Relaxed structures from a DFT study of one Ru atom on free-standing pristine monolayer 1H-MoS2

They can include metastable forms and reference structures, such as a clean host or a free molecule. Learned potentials proposed many of the starting structures, and made any amorphous part.

A slab (Mo27RuS54), relaxed in r2SCAN+rVV10:
82
Lattice="14.2758 8.2421 0 -14.2758 8.2421 0 0 0 17" pbc="T T F"
S -1.61 0.929 6.14
S 1.608 0.928 6.14
S -0.001 14.626 6.14
S -6.343 3.661 6.202
S -3.18 3.666 6.193
S -0.001 3.704 6.153
S 3.178 3.665 6.193
S 6.34 3.661 6.202
S -11.07 6.39 6.154
S -7.922 6.407 6.197
S -4.759 6.412 6.203
S -1.59 6.421 6.196
S 1.587 6.421 6.196
S 4.756 6.411 6.203
S 7.92 6.407 6.196
S 11.067 6.39 6.153
S -9.513 9.162 6.193
S -6.346 9.157 6.203
S -3.175 9.159 6.203
S -0.001 9.162 6.201
S 3.173 9.158 6.203
S 6.343 9.156 6.203
S 9.511 9.162 6.193
S -4.768 11.898 6.196
S -1.586 11.898 6.193
S 1.584 11.898 6.193
S 4.766 11.898 6.197
Mo -3.173 1.831 7.746
Mo 0 1.849 7.664
Mo 3.17 1.831 7.746
Mo -1.584 4.58 7.741
Mo 1.582 4.581 7.741
Mo -12.675 7.317 7.665
Mo -9.518 7.322 7.741
Mo 9.516 7.323 7.741
Mo 12.673 7.317 7.664
Mo -3.177 12.823 7.741
Mo -0.001 12.822 7.746
Mo 3.174 12.823 7.741
Mo -7.929 4.577 7.756
Mo -4.757 4.579 7.757
Mo 4.755 4.579 7.757
Mo 7.927 4.577 7.755
Mo -6.345 7.326 7.759
Mo -3.173 7.328 7.759
Mo -0.001 7.329 7.755
Mo 3.171 7.327 7.759
Mo 6.343 7.325 7.759
Mo -7.933 10.072 7.758
Mo -4.761 10.073 7.759
Mo -1.588 10.076 7.757
Mo 1.586 10.076 7.757
Mo 4.759 10.073 7.759
Mo 7.931 10.071 7.757
S -1.508 0.87 9.267
S 1.506 0.87 9.269
S -0.001 3.639 9.279
S -6.343 3.661 9.314
S -3.163 3.657 9.304
S 3.161 3.657 9.304
S 6.341 3.662 9.314
S -11.125 6.422 9.28
S -7.939 6.411 9.309
S -4.758 6.409 9.316
S -1.585 6.404 9.309
S 1.582 6.404 9.309
S 4.756 6.409 9.316
S 7.937 6.411 9.309
S 11.123 6.423 9.279
S -9.529 9.152 9.305
S -6.348 9.158 9.316
S -3.173 9.16 9.316
S -0.001 9.161 9.314
S 3.171 9.16 9.316
S 6.346 9.157 9.316
S 9.527 9.152 9.304
S -4.756 11.911 9.309
S -1.587 11.917 9.304
S 1.585 11.917 9.304
S 4.754 11.911 9.309
S -0.001 14.743 9.268
Ru -0.003 0.005 10.86

A slab (Mo27RuS54), relaxed in r2SCAN+rVV10:
82
Lattice="14.2758 8.2421 0 -14.2758 8.2421 0 0 0 17" pbc="T T F"
S -6.324 3.655 6.333
S -11.093 6.407 6.345
S -7.92 6.404 6.332
S -4.742 6.396 6.333
S -1.565 6.388 6.344
S 1.602 6.388 6.344
S 4.778 6.396 6.333
S 7.957 6.403 6.332
S -6.328 9.146 6.326
S -3.153 9.145 6.326
S 0.018 9.138 6.332
S 3.189 9.145 6.326
S 6.365 9.146 6.326
S 9.546 9.15 6.344
S -9.51 9.15 6.345
S -7.915 11.897 6.333
S -4.74 11.896 6.326
S -1.564 11.895 6.333
S 1.601 11.895 6.333
S 4.776 11.896 6.326
S -3.146 14.649 6.344
S -1.538 0.922 6.406
S 1.575 0.922 6.406
S 0.018 3.617 6.406
S -3.153 3.651 6.351
S 3.189 3.651 6.351
S 0.018 14.643 6.352
Mo -3.167 1.84 7.919
Mo -7.915 4.569 7.885
Mo -4.746 4.571 7.9
Mo -1.591 4.568 7.919
Mo 1.628 4.569 7.919
Mo 4.782 4.571 7.9
Mo -9.5 7.316 7.899
Mo -6.329 7.317 7.885
Mo -3.158 7.319 7.887
Mo 0.018 7.314 7.898
Mo 3.195 7.319 7.888
Mo 6.365 7.317 7.885
Mo 9.536 7.316 7.898
Mo -11.073 10.082 7.919
Mo -7.907 10.064 7.888
Mo -4.74 10.062 7.881
Mo -1.568 10.06 7.886
Mo 1.605 10.06 7.886
Mo 4.777 10.062 7.881
Mo 7.943 10.064 7.887
Mo -6.324 12.811 7.886
Mo -3.156 12.804 7.888
Mo 0.018 12.804 7.9
Mo 3.192 12.804 7.888
Mo -1.557 15.537 7.919
Mo 1.594 15.537 7.92
Mo 0.019 1.82 7.977
S -7.91 6.398 9.445
S -4.746 6.408 9.446
S 4.783 6.408 9.446
S 7.946 6.398 9.445
S -6.321 9.148 9.441
S 0.018 9.15 9.445
S 6.358 9.148 9.441
S -3.158 9.15 9.441
S 3.194 9.151 9.441
S -7.902 11.895 9.447
S -4.742 11.889 9.441
S -1.573 11.884 9.447
S 1.609 11.884 9.447
S 4.779 11.889 9.441
S 7.939 11.895 9.446
S -3.172 3.662 9.477
S 3.209 3.663 9.477
S -1.581 6.419 9.455
S 1.618 6.42 9.455
S -9.475 9.148 9.456
S 9.511 9.148 9.455
S -3.165 14.62 9.455
S 0.018 14.621 9.477
S 3.202 14.62 9.456
S 0.018 3.772 9.569
S -12.569 9.088 9.568
S 12.604 9.087 9.569
Ru 0.017 1.821 10.674

A slab (Mo27RuS54, net moment 2 μB), relaxed in r2SCAN+rVV10:
82
Lattice="14.2758 8.2421 0 -14.2758 8.2421 0 0 0 17" pbc="T T F"
S -1.478 1.172 6.9
S -6.287 3.647 6.942
S 6.221 3.633 6.93
S 3.137 3.715 6.939
S 0.03 3.902 6.89
S -11.002 6.4 6.918
S -7.901 6.376 6.935
S -4.742 6.423 6.938
S 4.738 6.433 6.935
S -1.588 6.515 6.936
S 1.593 6.528 6.935
S -9.543 9.149 6.937
S -6.422 9.087 6.934
S -3.195 9.199 6.946
S -0.011 9.245 6.945
S 3.22 9.182 6.938
S 6.389 9.159 6.944
S -5.036 11.741 6.854
S 1.74 11.864 6.878
S 4.838 11.895 6.935
S -3.433 14.433 6.88
S 0.186 14.621 6.907
S 1.599 1.003 6.979
S -3.14 3.72 6.952
S 7.852 6.373 6.954
S 9.579 9.124 6.955
S -1.633 12.035 7.015
Mo -3.121 1.879 8.5
Mo 3.182 1.879 8.5
Mo 0.033 2.183 8.5
Mo 7.78 4.498 8.5
Mo -7.874 4.558 8.5
Mo -4.728 4.604 8.5
Mo 4.7 4.605 8.5
Mo -1.559 4.706 8.5
Mo 1.589 4.716 8.5
Mo -12.525 7.301 8.5
Mo -9.471 7.312 8.5
Mo -6.351 7.288 8.5
Mo 6.315 7.325 8.5
Mo 9.447 7.284 8.5
Mo -3.181 7.378 8.5
Mo 0 7.424 8.5
Mo 3.189 7.379 8.5
Ru 13.473 7.966 8.499
Mo -7.989 10.046 8.5
Mo -4.87 10.003 8.5
Mo -1.613 10.131 8.5
Mo 1.638 10.094 8.5
Mo 4.811 10.082 8.5
Mo 7.99 10.06 8.5
Mo -3.637 12.593 8.5
Mo 0.286 12.721 8.5
Mo 3.268 12.81 8.5
Mo -1.756 14.175 8.5
S 1.599 1.003 10.02
S -3.14 3.72 10.047
S 7.852 6.373 10.045
S 9.579 9.124 10.044
S -1.633 12.035 9.985
S -1.478 1.172 10.099
S -6.287 3.647 10.058
S 6.22 3.633 10.069
S 3.137 3.715 10.06
S 0.03 3.902 10.109
S -11.002 6.4 10.081
S -7.901 6.376 10.065
S -4.742 6.423 10.061
S 4.738 6.433 10.065
S -1.588 6.514 10.063
S 1.593 6.528 10.065
S -9.543 9.149 10.062
S -6.422 9.087 10.065
S -3.195 9.198 10.054
S -0.011 9.245 10.054
S 3.22 9.182 10.062
S 6.389 9.159 10.055
S -5.036 11.741 10.146
S 1.74 11.864 10.122
S 4.839 11.895 10.065
S -3.433 14.432 10.12
S 0.186 14.621 10.092

A slab (Mo27RuS54), relaxed in r2SCAN+rVV10:
82
Lattice="14.2758 8.2421 0 -14.2758 8.2421 0 0 0 17" pbc="T T F"
S -1.609 0.93 6.14
S -12.667 9.168 6.143
S 0.003 14.627 6.142
S -6.343 3.662 6.204
S -3.18 3.667 6.194
S -0.001 3.703 6.154
S 3.179 3.665 6.192
S 6.341 3.661 6.201
S -11.071 6.391 6.159
S -7.922 6.407 6.199
S -4.758 6.412 6.205
S -1.589 6.421 6.198
S 1.588 6.421 6.197
S 4.757 6.412 6.203
S 7.92 6.407 6.196
S 11.067 6.39 6.152
S -9.512 9.162 6.194
S -6.345 9.156 6.204
S -3.174 9.158 6.204
S 0 9.161 6.203
S 3.174 9.159 6.205
S 6.344 9.157 6.205
S 9.51 9.162 6.193
S -4.767 11.897 6.196
S -1.585 11.898 6.193
S 1.585 11.898 6.195
S 4.766 11.899 6.2
Mo -3.173 1.831 7.746
Mo 0.001 1.849 7.665
Mo 3.171 1.832 7.746
Mo -1.583 4.58 7.742
Mo 1.582 4.58 7.741
Mo -12.676 7.319 7.673
Mo -9.518 7.323 7.744
Mo 9.517 7.322 7.74
Mo 12.673 7.316 7.662
Mo -3.176 12.823 7.74
Mo -0.001 12.822 7.747
Mo 3.175 12.823 7.745
Mo -7.929 4.577 7.758
Mo -4.756 4.579 7.759
Mo 4.756 4.579 7.757
Mo 7.928 4.577 7.755
Mo -6.344 7.325 7.762
Mo -3.173 7.328 7.761
Mo -0.001 7.329 7.757
Mo 3.171 7.327 7.76
Mo 6.343 7.325 7.76
Mo -7.932 10.072 7.758
Mo -4.76 10.073 7.76
Mo -1.588 10.076 7.758
Mo 1.587 10.075 7.759
Mo 4.759 10.073 7.762
Mo 7.932 10.071 7.759
S 1.512 0.875 9.272
S 0 3.639 9.28
S -6.342 3.661 9.316
S -3.162 3.656 9.305
S 3.162 3.658 9.303
S 6.342 3.662 9.314
S -11.123 6.422 9.284
S -7.938 6.411 9.312
S -4.757 6.409 9.318
S -1.584 6.404 9.31
S 1.583 6.404 9.31
S 4.757 6.408 9.316
S 7.938 6.411 9.309
S 11.123 6.422 9.279
S 12.77 9.11 9.266
S -9.528 9.154 9.305
S -6.347 9.158 9.317
S -3.172 9.161 9.317
S -0.001 9.16 9.315
S 3.171 9.159 9.318
S 6.347 9.157 9.317
S 9.528 9.151 9.305
S -4.755 11.912 9.309
S -1.588 11.918 9.304
S 1.584 11.917 9.306
S 4.754 11.91 9.312
S -0.003 14.741 9.271
Ru 14.218 8.259 10.86

A slab (Mo27RuS54), relaxed in r2SCAN+rVV10:
82
Lattice="14.2758 8.2421 0 -14.2758 8.2421 0 0 0 17" pbc="T T F"
S -11.058 6.386 5.938
S 11.055 6.385 5.937
S -1.604 0.947 5.965
S 1.602 0.946 5.966
S -6.338 3.677 6.002
S -3.17 3.678 6.016
S -0.001 3.655 6.037
S 3.168 3.677 6.017
S 6.335 3.677 6.002
S -7.905 6.415 5.989
S -4.739 6.425 6.017
S -1.578 6.42 6.035
S 1.575 6.42 6.035
S 4.736 6.425 6.017
S 7.902 6.415 5.989
S -9.514 9.18 5.991
S -6.333 9.17 6.005
S -3.15 9.18 6.029
S -0.001 9.18 6.042
S 3.148 9.18 6.029
S 6.331 9.17 6.005
S 9.512 9.18 5.991
S -4.757 11.906 6.004
S 4.755 11.906 6.004
S -1.538 11.95 6.044
S 1.536 11.95 6.044
S -0.001 14.688 6.007
Mo -12.62 7.348 7.475
Mo -9.501 7.332 7.527
Mo 9.498 7.332 7.527
Mo 12.617 7.348 7.474
Mo -3.176 1.837 7.557
Mo -0.001 1.789 7.564
Mo 3.173 1.837 7.557
Mo -7.927 4.589 7.553
Mo -4.756 4.589 7.571
Mo -1.588 4.578 7.586
Mo 1.585 4.578 7.586
Mo 4.753 4.589 7.571
Mo 7.925 4.589 7.553
Mo -6.336 7.337 7.56
Mo -3.164 7.342 7.584
Mo -0.001 7.34 7.596
Mo 3.161 7.342 7.584
Mo 6.334 7.337 7.56
Mo -7.928 10.085 7.554
Mo -4.755 10.086 7.569
Mo -1.576 10.107 7.593
Mo 1.574 10.107 7.593
Mo 4.752 10.086 7.569
Mo 7.925 10.085 7.554
Mo -3.172 12.838 7.554
Mo 3.17 12.838 7.554
Mo -0.001 12.932 7.617
S -0.001 3.632 9.127
S -6.351 3.671 9.116
S -3.178 3.657 9.129
S 3.175 3.657 9.13
S 6.348 3.671 9.116
S -11.092 6.427 9.078
S -7.932 6.423 9.105
S -4.76 6.423 9.128
S -1.588 6.414 9.145
S 1.585 6.414 9.145
S 4.757 6.423 9.128
S 7.929 6.423 9.105
S 11.089 6.427 9.078
S -12.705 9.087 9.139
S 12.703 9.086 9.138
S -9.509 9.157 9.1
S -6.346 9.169 9.117
S -3.172 9.183 9.139
S 3.169 9.183 9.139
S 6.344 9.169 9.117
S 9.506 9.157 9.1
S -4.76 11.923 9.113
S 4.757 11.923 9.113
S -1.583 11.972 9.137
S 1.58 11.972 9.137
S -0.001 9.182 9.154
Ru -0.002 15.354 9.474
S 0.003 14.006 11.063

A slab (Mo27RuS54), relaxed in r2SCAN+rVV10:
82
Lattice="14.2758 8.2421 0 -14.2758 8.2421 0 0 0 17" pbc="T T F"
S 6.348 3.666 6.436
S -7.942 6.416 6.442
S 4.767 6.416 6.442
S -6.351 9.16 6.436
S 3.177 9.16 6.437
S -4.759 11.9 6.436
S -1.587 11.894 6.442
S 1.585 11.9 6.437
S 4.753 11.909 6.437
S 1.54 0.942 6.536
S 3.172 3.655 6.465
S -11.121 6.424 6.456
S -4.754 6.415 6.464
S -1.587 6.359 6.535
S 1.579 6.415 6.464
S 7.947 6.424 6.455
S 11.095 6.413 6.464
S -3.17 9.136 6.455
S -0.004 9.137 6.455
S -9.539 9.165 6.456
S 6.364 9.165 6.455
S 9.56 9.183 6.535
S 7.929 11.897 6.464
S 0.007 14.655 6.464
S -1.587 0.947 6.59
S -3.147 3.647 6.59
S -0.028 3.647 6.591
Mo 3.18 1.836 8.041
Mo -4.802 4.604 8.032
Mo 1.628 4.604 8.032
Mo 4.773 4.584 8.001
Mo -9.523 7.329 8.006
Mo -6.358 7.337 8.001
Mo -3.181 7.331 8.039
Mo 0.007 7.331 8.04
Mo 3.184 7.337 8.001
Mo 6.349 7.329 8.006
Mo 9.516 7.317 8.04
Mo -7.933 10.078 7.997
Mo -4.763 10.071 7.996
Mo -1.587 10.067 8.005
Mo 1.588 10.071 7.997
Mo 4.758 10.078 7.997
Mo 7.922 10.078 8.04
Mo -6.342 12.819 7.996
Mo -3.177 12.805 8.001
Mo 0.002 12.805 8.001
Mo 3.167 12.82 7.997
Mo 6.328 12.826 8.001
Mo -1.587 15.519 8.032
Mo 1.585 15.559 8.041
Mo -3.172 1.832 8.158
Mo -0.004 1.833 8.16
Mo -1.587 4.577 8.158
S 3.222 3.679 9.582
S -7.942 6.416 9.557
S -4.799 6.447 9.582
S 1.624 6.447 9.582
S 4.768 6.416 9.557
S 7.918 6.395 9.57
S -1.587 6.46 9.63
S -12.648 9.133 9.63
S 9.473 9.133 9.63
S -9.499 9.155 9.571
S -6.352 9.167 9.553
S -3.18 9.176 9.57
S 0.006 9.176 9.57
S 3.178 9.167 9.554
S 6.325 9.155 9.57
S -7.921 11.906 9.554
S -4.764 11.895 9.553
S -1.587 11.894 9.557
S 1.59 11.895 9.554
S 4.746 11.906 9.554
S 7.879 11.921 9.582
S -3.185 14.601 9.581
S 0.01 14.6 9.582
S 3.184 14.638 9.57
S -3.356 3.769 9.752
S 0.184 3.77 9.754
S 12.687 8.945 9.753
Ru -1.587 2.747 10.564

A slab (Mo27RuS54), relaxed in r2SCAN+rVV10:
82
Lattice="14.2758 8.2421 0 -14.2758 8.2421 0 0 0 17" pbc="T T F"
S -12.644 9.133 5.939
S 9.469 9.133 5.938
S -1.587 0.952 6.006
S -6.35 3.685 5.992
S -3.19 3.694 5.966
S 0.015 3.693 5.966
S 3.175 3.685 5.992
S 6.356 3.675 6.006
S -11.107 6.411 6.005
S -7.924 6.425 6.004
S -4.757 6.425 6.017
S -1.587 6.402 6.037
S 1.582 6.425 6.018
S 4.749 6.425 6.004
S 7.932 6.411 6.005
S 11.151 6.456 6.044
S -9.491 9.163 5.99
S -6.325 9.172 6.018
S -3.164 9.167 6.036
S -0.011 9.167 6.036
S 3.15 9.172 6.018
S 6.316 9.163 5.99
S -4.737 11.927 6.029
S -1.587 11.927 6.042
S 1.562 11.927 6.03
S 4.745 11.917 6.006
S -0.05 14.698 6.044
Mo 0.069 1.854 7.475
Mo -11.087 10.079 7.528
Mo 7.912 10.079 7.528
Mo 11.032 10.096 7.474
Mo -1.587 4.537 7.564
Mo -7.937 4.591 7.555
Mo -4.762 4.584 7.558
Mo 1.587 4.584 7.558
Mo 4.762 4.59 7.555
Mo 7.934 4.591 7.57
Mo -12.693 7.343 7.554
Mo -9.514 7.337 7.554
Mo -6.342 7.336 7.572
Mo -3.174 7.325 7.586
Mo -0.001 7.325 7.587
Mo 3.167 7.336 7.572
Mo 6.339 7.337 7.554
Mo 9.518 7.343 7.554
Mo 12.688 7.438 7.616
Mo -7.923 10.084 7.561
Mo -4.75 10.089 7.585
Mo -1.587 10.087 7.597
Mo 1.575 10.089 7.585
Mo 4.748 10.084 7.562
Mo 3.166 12.833 7.57
Mo -3.162 12.855 7.594
Mo -0.012 12.855 7.594
S 1.597 0.932 9.079
S -3.159 3.591 9.138
S -0.016 3.591 9.139
S 3.181 3.662 9.101
S 6.343 3.674 9.118
S -11.105 6.429 9.114
S -7.937 6.419 9.117
S -4.764 6.404 9.131
S -1.587 6.38 9.128
S 1.589 6.404 9.131
S 4.762 6.418 9.117
S 7.93 6.429 9.114
S 11.107 6.477 9.137
S -9.518 9.17 9.106
S -6.346 9.17 9.129
S -3.174 9.161 9.146
S -0.001 9.161 9.146
S 3.171 9.17 9.129
S 6.343 9.17 9.106
S 9.504 9.174 9.078
S -4.758 11.93 9.139
S 1.583 11.93 9.139
S 4.757 11.916 9.118
S 7.92 11.904 9.101
S -0.006 14.719 9.137
S -1.587 11.929 9.154
Ru -1.588 1.616 9.476
S 12.688 8.507 11.062

A slab (Mo27RuS54, net moment 2 μB), relaxed in r2SCAN+rVV10:
82
Lattice="14.2758 8.2421 0 -14.2758 8.2421 0 0 0 17" pbc="T T F"
S 0.13 4.272 6.634
S 12.227 8.741 6.634
S -3.167 3.66 6.828
S -1.597 6.62 6.906
S 9.33 9.062 6.906
S -7.94 6.415 7.018
S -4.768 6.445 6.954
S 7.88 6.36 7.038
S 1.66 6.536 7.031
S 6.287 9.133 7.026
S -6.345 9.166 7.035
S -3.18 9.22 7.026
S 0.017 9.227 7.038
S 4.751 11.9 7.035
S 7.896 11.895 6.954
S -3.244 14.525 7.031
S 1.576 0.921 7.144
Ru -0.818 2.303 7.079
S 3.207 3.649 7.061
S 4.755 6.405 7.063
S -9.508 9.156 7.071
S 3.174 9.188 7.061
S -7.934 11.895 7.064
S -4.784 11.888 7.061
S -1.583 11.91 7.063
S 1.593 11.912 7.064
S 0.029 14.629 7.061
S 3.178 14.645 7.071
Mo -1.533 4.739 8.324
Mo 10.991 9.947 8.324
Mo -4.744 4.57 8.446
Mo 1.624 4.659 8.536
Mo -3.177 7.358 8.53
Mo 7.901 10.062 8.53
Mo -1.637 15.495 8.536
Mo -7.916 4.574 8.559
Mo 4.766 4.576 8.623
Mo -9.497 7.314 8.612
Mo -6.333 7.315 8.559
Mo 6.334 7.317 8.607
Mo 9.466 7.295 8.559
Mo 0.001 7.386 8.559
Mo 3.196 7.368 8.625
Mo -7.912 10.062 8.614
Mo -4.768 10.068 8.607
Mo -1.584 10.086 8.607
Mo 1.593 10.094 8.624
Mo 4.758 10.083 8.607
Mo -6.359 12.804 8.624
Mo -3.197 12.779 8.625
Mo 0.006 12.815 8.624
Mo 3.192 12.809 8.615
Mo -11.068 10.069 8.652
Mo 1.607 15.539 8.652
Mo 0.184 1.725 8.898
S -3.091 3.616 9.866
S -6.279 3.666 10.063
S -0.024 3.779 10.05
S -7.891 6.387 10.134
S -4.729 6.351 10.063
S -1.596 6.399 10.052
S 1.581 6.444 10.133
S 11.072 6.398 10.133
S -3.175 9.136 10.142
S 12.577 9.12 10.05
S 6.362 9.17 10.142
S 9.521 9.171 10.052
S 3.158 3.697 10.161
S 4.765 6.414 10.181
S 7.924 6.41 10.163
S -9.463 9.142 10.179
S -6.328 9.115 10.155
S -0.003 9.164 10.163
S 3.184 9.186 10.187
S -7.933 11.889 10.184
S -4.778 11.881 10.187
S -1.587 11.896 10.181
S 1.599 11.914 10.184
S 4.803 11.912 10.155
S -0.037 14.647 10.161
S 3.213 14.613 10.179
S -12.471 9.031 10.366

A slab (Mo27RuS54, net moment 2 μB), relaxed in r2SCAN+rVV10:
82
Lattice="14.2758 8.2421 0 -14.2758 8.2421 0 0 0 17" pbc="T T F"
S 10.543 6.191 6.539
S 0.578 14.433 6.539
S -1.577 11.99 6.8
S -3.198 9.161 6.939
S 0.043 9.161 6.939
S -4.968 11.785 6.879
S 1.813 11.785 6.879
S 6.266 3.651 7.027
S -10.963 6.417 7.02
S -4.765 6.43 7.031
S -1.578 6.43 7.011
S 1.609 6.43 7.031
S 7.808 6.417 7.02
S -6.406 9.128 7.02
S 3.251 9.128 7.02
S 4.855 11.893 7.027
S 1.556 0.982 7.061
S -6.313 3.68 7.061
S -3.16 3.703 7.088
S 0.005 3.703 7.088
S 3.158 3.68 7.061
S -7.907 6.408 7.055
S 4.752 6.408 7.055
S -9.537 9.171 7.055
S 6.382 9.17 7.055
S 9.565 9.224 7.061
S -1.577 0.931 7.191
Mo -1.577 14.593 7.26
Mo -3.373 12.766 8.306
Mo 0.218 12.766 8.306
Mo -1.578 10.131 8.421
Mo 7.877 4.55 8.544
Mo -12.644 7.32 8.49
Mo 9.489 7.32 8.49
Mo -3.163 7.374 8.548
Mo 0.008 7.374 8.548
Mo -4.792 10.068 8.52
Mo 1.637 10.068 8.52
Mo 3.244 12.792 8.544
Mo 3.161 1.85 8.617
Mo -7.896 4.585 8.619
Mo -4.751 4.631 8.616
Mo -1.578 4.649 8.623
Mo 1.596 4.631 8.616
Mo 4.741 4.585 8.619
Mo -9.481 7.338 8.612
Mo -6.342 7.338 8.602
Mo 3.187 7.338 8.602
Mo 6.326 7.338 8.612
Mo -7.953 10.08 8.6
Mo 4.798 10.079 8.6
Mo 7.96 10.092 8.617
Mo -3.147 1.912 8.693
Mo -0.008 1.912 8.693
Ru 12.699 7.704 8.987
S -1.577 12.024 9.843
S -3.124 9.25 10.041
S -0.031 9.25 10.041
S -3.196 14.581 9.953
S 0.042 14.581 9.953
S 7.955 6.403 10.1
S -4.727 6.481 10.149
S -1.578 6.51 10.131
S 1.572 6.481 10.149
S 9.523 9.116 10.15
S -6.333 9.181 10.135
S 3.178 9.181 10.135
S -4.758 11.911 10.06
S 1.603 11.91 10.06
S 3.166 14.645 10.1
S -6.315 3.68 10.18
S 3.16 3.681 10.181
S 6.34 3.668 10.157
S -3.181 3.78 10.196
S 0.026 3.78 10.196
S -7.91 6.421 10.178
S 4.755 6.421 10.178
S -12.678 9.116 10.15
S -9.523 9.171 10.172
S 6.368 9.17 10.172
S 4.781 11.91 10.157
S -1.577 1.299 10.461

A slab (Mo27RuS54, net moment 2 μB), relaxed in r2SCAN+rVV10:
82
Lattice="14.2758 8.2421 0 -14.2758 8.2421 0 0 0 17" pbc="T T F"
S -1.578 1.48 6.523
S -3.204 3.874 6.926
S 0.049 3.874 6.926
S -6.329 3.693 7.026
S 3.174 3.693 7.025
S -1.578 6.562 7.036
S -12.638 9.114 6.991
S 9.483 9.114 6.991
S 6.307 3.654 7.092
S -7.92 6.418 7.072
S 4.765 6.418 7.072
S 7.908 6.379 7.121
S -4.757 6.511 7.055
S 1.602 6.511 7.055
S -9.515 9.152 7.067
S -6.368 9.166 7.109
S 3.213 9.166 7.109
S 6.36 9.153 7.067
S -4.876 11.849 7.131
S 1.72 11.849 7.131
S 4.814 11.896 7.092
S 3.213 14.621 7.121
S -3.149 9.269 7.16
S -0.006 9.269 7.16
S -3.282 14.578 7.159
S 0.127 14.578 7.159
S -1.577 12.109 7.422
Ru 12.698 7.879 7.909
Mo -3.143 1.972 8.36
Mo -0.012 1.972 8.36
Mo -1.577 4.686 8.513
Mo 3.145 1.855 8.574
Mo -7.878 4.581 8.624
Mo -4.749 4.649 8.567
Mo 1.594 4.649 8.567
Mo 4.723 4.581 8.624
Mo -9.493 7.326 8.641
Mo -6.355 7.333 8.64
Mo 3.2 7.333 8.64
Mo 6.338 7.326 8.641
Mo -3.169 7.387 8.641
Mo 0.014 7.387 8.641
Mo 7.976 10.097 8.575
Mo 7.84 4.541 8.7
Mo -12.63 7.323 8.671
Mo 9.475 7.323 8.671
Mo -4.823 10.05 8.717
Mo 1.668 10.05 8.717
Mo -7.974 10.071 8.652
Mo 4.819 10.071 8.652
Mo 3.281 12.783 8.7
Mo -1.577 10.112 8.778
Mo -3.515 12.686 8.856
Mo 0.36 12.686 8.856
Mo -1.578 14.207 9.068
S -1.577 0.926 9.765
S -3.132 3.69 10.042
S -0.023 3.69 10.041
S 1.488 0.989 10.071
S -6.27 3.671 10.149
S 3.115 3.671 10.149
S 9.632 9.231 10.071
S 6.234 3.646 10.225
S -11.026 6.426 10.217
S -7.911 6.4 10.197
S -4.746 6.422 10.177
S -1.577 6.425 10.159
S 1.591 6.422 10.177
S 4.755 6.399 10.197
S 7.871 6.426 10.217
S -6.423 9.112 10.231
S 3.268 9.112 10.231
S -9.583 9.174 10.179
S 6.428 9.174 10.179
S 4.887 11.888 10.225
S -3.189 9.147 10.267
S 0.034 9.147 10.267
S -5.006 11.771 10.386
S 1.851 11.771 10.386
S -1.578 11.912 10.372
S 10.827 6.277 10.477
S 0.294 14.519 10.477

A slab (Mo27RuS54, net moment 2 μB), relaxed in r2SCAN+rVV10:
82
Lattice="14.2758 8.2421 0 -14.2758 8.2421 0 0 0 17" pbc="T T F"
S -3.38 14.52 6.633
S -6.341 3.662 6.818
S -4.759 6.433 6.812
S -1.572 6.411 6.836
S 4.753 6.362 6.844
S 7.887 6.389 6.82
S 0.011 9.144 6.818
S 3.202 9.128 6.812
S 6.357 9.136 6.816
S -6.379 9.159 6.844
S -3.175 9.162 6.816
S 9.542 9.186 6.838
S -4.788 11.86 6.82
S -1.539 11.895 6.839
S 4.776 11.899 6.836
S -1.552 1.026 6.949
S 0.021 3.646 6.948
S 3.153 3.599 6.936
S -3.156 3.691 6.866
S -11.097 6.419 6.948
S -7.938 6.417 6.857
S 1.599 6.383 6.857
S -9.572 9.156 6.936
S -7.961 11.876 6.866
S 1.629 11.888 6.866
S 0.124 14.609 6.949
S -12.76 9.105 7.134
Mo -1.76 15.456 8.101
Mo 9.492 7.317 8.347
Mo -3.183 12.786 8.347
Mo -4.772 4.616 8.375
Mo -1.577 4.633 8.441
Mo 4.757 4.562 8.44
Mo -6.334 7.331 8.392
Mo -3.169 7.341 8.375
Mo 0.009 7.334 8.392
Mo 3.192 7.315 8.392
Mo 6.336 7.309 8.385
Mo 1.622 10.026 8.375
Mo -7.936 10.063 8.44
Mo -4.767 10.057 8.385
Mo -1.581 10.063 8.376
Mo 4.784 10.051 8.375
Mo 7.934 10.066 8.376
Mo -6.354 12.804 8.388
Mo 3.234 12.784 8.441
Mo 6.366 12.807 8.392
Mo -3.2 1.906 8.463
Mo 1.602 4.605 8.47
Mo -9.477 7.309 8.469
Mo 0.061 12.743 8.464
Mo -11.107 10.059 8.554
Mo -0.042 1.986 8.676
Mo 1.709 15.437 8.676
S -4.75 6.435 9.938
S 7.932 6.404 9.928
S 3.209 9.135 9.938
S 6.359 9.142 9.935
S 9.493 9.138 9.938
S -3.169 9.16 9.935
S 0.008 9.157 9.937
S -4.753 11.892 9.928
S -1.605 11.876 9.939
S 7.945 11.895 9.936
S -3.151 14.653 9.856
Ru -0.76 16.033 9.922
S 3.193 3.693 10.046
S -3.236 3.783 9.968
S -7.862 6.38 9.973
S 4.77 6.414 9.964
S -1.593 6.474 9.962
S 1.605 6.467 9.973
S -9.471 9.142 10.046
S -6.326 9.148 9.964
S 1.669 11.772 9.969
S 4.821 11.85 9.962
S -7.911 11.905 9.981
S 0.021 3.867 10.094
S -10.906 6.309 10.094
S -12.684 9.149 10.172
S -1.705 1.518 10.365
S 0.474 14.23 10.367
